Relaxed crystal structures

Sc6F (P-31m), no spin, relaxed in r2SCAN:
{"group": "P-31m", "cell": {"a": 5.774, "c": 5.214}, "sites": [["Sc", "6k", 0.3346, 0, 0.2546], ["F", "1a", 0, 0, 0]]}

Sc6N5 (C2/m), relaxed in LDA:
{"group": "C2/m", "cell": {"a": 5.447, "b": 9.418, "c": 5.446, "beta": 109.62}, "sites": [["Sc", "4i", 0.2388, 0, 0.7614], ["Sc", "8j", 0.241, 0.1741, 0.2459], ["N", "2a", 0, 0, 0], ["N", "4g", 0, 0.3332, 0], ["N", "4h", 0, 0.1666, 0.5]]}
